Relaxed point defects in GaAlLi2O4 (Imma)

Each is one defect in a periodic cell, named by the atoms that it adds and removes. Nearby atoms may have rearranged, and its site needn't be the most stable one. Unless it was free, the lattice is the bulk crystal's, which may come from another functional.

One O vacancy (Al16Ga16Li32O63), relaxed in r2SCAN:
127
Lattice="11.3766 0 0 -5.6883 -5.7779 8.1165 0 0 -16.2331" pbc="T T T"
Ga 0.007 0 -16.231
O 0.005 -0.146 -14.253
Al -1.417 -1.446 -14.198
O 2.857 -0.153 -14.171
O 5.698 -0.15 -14.248
O 8.538 -0.145 -14.155
O 1.495 -1.443 -12.285
O 4.197 -1.443 -12.274
O 7.188 -1.447 -12.271
O 9.892 -1.444 -12.28
Ga -2.829 -2.884 -12.16
Li 5.687 -2.877 -12.157
Ga 2.853 -0.008 -12.196
Li 11.362 -0.013 -12.2
O -2.836 -3.03 -10.18
O 2.849 -3.029 -10.187
Li 4.291 -1.46 -10.163
Al -4.258 -4.333 -10.137
Al -1.413 -4.333 -10.132
Al 1.426 -4.333 -10.136
Al 4.268 -4.333 -10.142
O 0.009 -3.027 -10.095
O 5.693 -3.031 -10.095
Li 1.411 -1.438 -10.143
Li 7.128 -1.442 -10.137
Li 9.974 -1.419 -10.101
O -1.341 -4.333 -8.217
O 1.355 -4.333 -8.217
O 4.341 -4.333 -8.218
O 7.046 -4.333 -8.217
Li 2.847 -5.764 -8.107
Li -2.828 -2.879 -8.115
Ga 0.007 -2.862 -8.116
Li 2.847 -2.903 -8.107
Ga 5.695 -2.889 -8.114
Li 2.895 -0.108 -8.142
Li 8.564 0 -8.123
O -1.306 -1.404 -8.01
O 1.379 -1.426 -8
O 4.34 -1.446 -8.011
O 7.045 -1.441 -8.014
Li -4.262 -4.333 -6.099
Li -1.415 -4.333 -6.116
Li 1.412 -4.333 -6.092
Li 4.261 -4.333 -6.087
O 0.01 -2.739 -6.131
O 5.693 -2.743 -6.136
O 8.545 -2.736 -6.055
Al 1.427 -1.438 -6.079
Al 4.271 -1.443 -6.082
Al 7.119 -1.438 -6.094
Al 9.971 -1.424 -6.105
O 0.009 -0.135 -6.089
O 5.69 -0.14 -6.137
O 2.85 -2.744 -6.038
O 2.847 -0.135 -6.036
O 8.535 -0.135 -6.038
O 1.499 -1.442 -4.155
O 4.204 -1.445 -4.164
O 7.183 -1.446 -4.169
O 9.885 -1.446 -4.158
Li 0 -5.776 -4.063
Ga 2.84 -5.777 -4.058
Ga -2.835 -2.881 -4.079
Li 0 -2.891 -4.063
Ga 2.84 -2.89 -4.058
Li 5.673 -2.876 -4.084
O -4.196 -4.333 -4.009
O 1.478 -4.333 -3.956
O 4.186 -4.333 -3.956
Li -0.001 -0.012 -4.04
Ga 2.859 -0.005 -4.043
O -1.505 -4.333 -3.945
O -2.887 -5.62 -2.067
O 2.826 -5.639 -2.084
Al 7.066 -4.333 -2.147
O -2.887 -3.047 -2.067
O 2.826 -3.028 -2.084
O -0.023 -5.636 -1.981
O 5.688 -5.62 -2.008
Al -1.447 -4.333 -2.02
Al 1.406 -4.333 -2.035
Al 4.242 -4.333 -2.021
O -0.023 -3.031 -1.981
O 5.688 -3.046 -2.008
Li 4.286 -1.47 -1.985
Li 7.099 -1.451 -2.027
Li -1.398 -1.429 -2.046
Li 1.44 -1.447 -2.02
O -1.387 -4.333 -0.104
O 1.332 -4.333 -0.111
O 4.254 -4.333 -0.126
Ga 0 -5.775 0
Ga 5.801 -5.637 0.027
Ga 5.801 -3.029 0.027
Ga 0 -2.891 0
Li 2.875 -2.889 -0.007
Li 8.584 -2.781 -0.026
Li 2.861 -0.009 0.002
Ga 5.695 -0.027 0
O 4.382 -1.485 0.107
O 7.067 -1.463 0.117
O -1.348 -1.443 0.106
O 1.357 -1.448 0.102
Li -1.466 -4.333 2.008
Li 1.412 -4.333 2.031
Li 4.225 -4.333 2.011
O 5.697 -2.754 2.028
O 0.002 -2.749 1.98
Al 1.43 -1.451 2.023
Al 4.283 -1.465 2.011
Al 7.115 -1.451 2.037
O 2.847 -2.754 2.079
O 8.535 -2.753 2.08
Li 7.022 -4.333 2.192
Li 0.002 -5.773 4.062
Ga 2.846 -5.776 4.062
Li 0.002 -2.894 4.062
Ga 2.846 -2.891 4.062
O -4.188 -4.333 4.18
O -1.486 -4.333 4.176
O 1.493 -4.333 4.17
O 4.198 -4.333 4.172
O 2.849 -5.638 6.046
O -2.836 -5.637 6.053
O 0.009 -5.639 6.138
O 5.693 -5.636 6.139
